Relaxed structures: In0.125Ga0.875As0.8125P0.1875/In0.125Al0.875P on GaAs(001)

Each layer is strained to the substrate's lattice, and an alloy is one quasirandom cell.

A superlattice of the two layers (Al20As19Ga20In8P29), relaxed in r2SCAN:
96
Lattice="7.9917 0 0 0 7.9917 0 0 0 33.1367" pbc="T T T"
Ga 0.044 4.053 0.712
In 0.08 7.942 0.738
Ga 3.906 7.951 0.745
Ga 3.954 4.034 0.751
As 6 4.106 2.081
As 5.894 7.886 2.124
As 1.996 4.03 2.204
P 2.094 7.964 2.261
Ga 2.023 1.966 3.556
In 5.989 2.005 3.577
Ga 2.057 6.029 3.629
Ga 5.934 5.995 3.626
As 0.004 6.015 4.987
P 3.991 6 5.013
As 0.108 1.982 5.054
As 3.903 1.995 5.078
Ga 0.023 4.014 6.401
Ga 3.977 4.055 6.371
Ga 3.944 7.937 6.419
Ga 0.057 7.978 6.449
As 2.018 4.018 7.798
As 5.977 4.003 7.776
P 2.005 7.975 7.805
As 5.991 7.988 7.792
Ga 2.017 1.962 9.147
Ga 5.973 2 9.195
Ga 2.008 6.037 9.156
Ga 5.98 5.995 9.203
As 0.024 5.934 10.54
As 3.98 1.968 10.618
As 0.014 2.064 10.554
As 3.965 6.026 10.601
Ga 0.036 4.015 12.015
Ga 3.972 4.007 11.964
In 0.057 7.98 12.107
Ga 3.941 7.982 12.081
As 5.97 4.088 13.35
As 2.037 3.991 13.444
As 5.887 7.897 13.513
P 2.11 0.005 13.577
Ga 2.059 1.99 14.887
In 5.954 2.047 14.93
Ga 5.904 5.944 14.935
Ga 2.084 6.001 14.87
As 0.025 5.891 16.192
As 0.117 2.094 16.336
P 3.962 5.97 16.335
As 3.895 2.004 16.482
Al 0.054 4.043 17.77
Al 3.951 4.073 17.774
In 0.039 7.941 17.759
Al 3.958 7.901 17.754
P 5.999 4.114 19.008
P 5.893 7.873 19.095
P 2.002 4.03 19.163
P 2.102 7.962 19.228
In 5.972 2.016 20.444
Al 2.019 2.008 20.477
Al 2.011 5.984 20.531
Al 5.982 5.975 20.482
P 4.008 5.979 21.836
P 7.982 5.993 21.812
P 0.089 1.996 21.856
P 3.905 2.005 21.895
Al 0.011 4.001 23.146
Al 0.01 7.983 23.147
Al 3.986 4.003 23.157
Al 3.986 7.978 23.159
P 5.986 3.99 24.443
P 5.998 0.003 24.461
P 2.006 4.002 24.462
P 1.993 7.983 24.479
Al 2.008 2.008 25.776
Al 5.982 2.007 25.771
Al 2.006 5.982 25.769
Al 5.981 5.982 25.764
P 7.988 2.09 27.05
P 0.005 5.9 27.029
P 3.998 1.988 27.115
P 3.985 6.003 27.095
Al 0.008 4.006 28.44
Al 3.988 4.005 28.406
Al 3.981 7.981 28.449
In 0.014 7.98 28.461
P 5.973 4.086 29.708
P 2.02 3.986 29.758
P 5.887 7.9 29.83
P 2.102 0.014 29.897
Al 2.029 5.955 31.111
Al 2.03 2.041 31.165
In 5.955 2.031 31.194
Al 5.949 5.96 31.16
P 0.02 5.902 32.372
P 0.109 2.096 32.529
P 3.957 5.975 32.504
P 3.878 2.011 32.639
